Relaxed crystal structures

CuMg5O6 (C2/m), relaxed in HSE06:
{"group": "C2/m", "cell": {"a": 5.239, "b": 8.792, "c": 5.242, "beta": 112}, "sites": [["Cu", "2a", 0, 0, 0], ["Mg", "2d", 0, 0.5, 0.5], ["Mg", "4g", 0, 0.3353, 0], ["Mg", "4h", 0, 0.1637, 0.5], ["O", "4i", 0.265, 0, 0.7358], ["O", "8j", 0.2432, 0.1663, 0.2463]]}

Cu3Ta7O19 (P63/m), relaxed in HSE06:
{"group": "P6_3/m", "cell": {"a": 6.227, "c": 20.202}, "sites": [["Ta", "2b", 0, 0, 0], ["Ta", "12i", 0.029, 0.3348, 0.1566], ["Cu", "6g", 0.5, 0, 0], ["O", "12i", 0.03, 0.2757, 0.0567], ["O", "12i", 0.4195, 0.3343, 0.1541], ["O", "6h", 0.0717, 0.3608, 0.25], ["O", "4e", 0, 0, 0.163], ["O", "4f", "1/3", "2/3", 0.1386]]}

Bi2CuO4 (P4/ncc), relaxed in HSE06:
{"group": "P4/ncc", "origin": 2, "cell": {"a": 8.542, "c": 5.877}, "sites": [["Bi", "8f", 0.9213, 0.0787, 0.25], ["Cu", "4c", 0.25, 0.25, 0.0761], ["O", "16g", 0.0506, 0.3582, 0.0871]]}

CuV2O6 (Cmmm), relaxed in HSE06:
{"group": "Cmmm", "cell": {"a": 14.165, "b": 3.619, "c": 5.343}, "sites": [["Cu", "2a", 0, 0, 0], ["V", "4h", 0.1613, 0, 0.5], ["O", "8o", 0.0957, 0, 0.2492], ["O", "4h", 0.2999, 0, 0.5]]}

CuV2O6 (P21/c), relaxed in HSE06:
{"group": "P2_1/a", "cell": {"a": 9.875, "b": 3.582, "c": 6.658, "beta": 98.75}, "sites": [["Cu", "2a", 0, 0, 0], ["V", "4e", 0.2421, 0.0926, 0.6885], ["O", "4e", 0.0964, 0.0742, 0.774], ["O", "4e", 0.3686, 0.1166, 0.88], ["O", "4e", 0.2442, 0.0957, 0.3917]]}

CuNb2O6 (P21/c), relaxed in HSE06:
{"group": "P2_1/a", "cell": {"a": 9.705, "b": 3.8, "c": 6.493, "beta": 113.7}, "sites": [["Cu", "2a", 0, 0, 0], ["Nb", "4e", 0.1843, 0.0452, 0.6479], ["O", "4e", 0.0159, 0.0005, 0.7125], ["O", "4e", 0.345, 0.0969, 0.9043], ["O", "4e", 0.3041, 0.0445, 0.4307]]}

CuNbO3 (C2/m), relaxed in r2SCAN:
{"group": "C2/m", "cell": {"a": 10.212, "b": 3.834, "c": 7.167, "beta": 94.73}, "sites": [["Cu", "4i", 0.1297, 0, 0.4058], ["Nb", "4i", 0.865, 0, 0.1122], ["O", "4i", 0.0496, 0, 0.1669], ["O", "4i", 0.815, 0, 0.3475], ["O", "4i", 0.6769, 0, 0.9462]]}

CuV2O6 (Pbam), relaxed in HSE06:
{"group": "Pbam", "cell": {"a": 13.497, "b": 3.616, "c": 5.351}, "sites": [["Cu", "2a", 0, 0, 0], ["V", "4h", 0.1569, 0.1944, 0.5], ["O", "8i", 0.0882, 0.1848, 0.2492], ["O", "4h", 0.3024, 0.1908, 0.5]]}

CuVO3 (C2/m), relaxed in r2SCAN:
{"group": "C2/m", "cell": {"a": 9.509, "b": 3.558, "c": 6.967, "beta": 92.76}, "sites": [["Cu", "4i", 0.1438, 0, 0.4029], ["V", "4i", 0.8599, 0, 0.1202], ["O", "4i", 0.036, 0, 0.1785], ["O", "4i", 0.7891, 0, 0.3408], ["O", "4i", 0.6744, 0, 0.9463]]}

CuV2O6 (P21/c), relaxed in HSE06:
{"group": "P2_1/c", "cell": {"a": 5.133, "b": 13.547, "c": 3.591, "beta": 104.28}, "sites": [["Cu", "2a", 0, 0, 0], ["V", "4e", 0.5436, 0.1572, 0.2013], ["O", "4e", 0.2446, 0.1089, 0.0925], ["O", "4e", 0.7723, 0.0696, 0.2722], ["O", "4e", 0.5757, 0.3028, 0.2098]]}
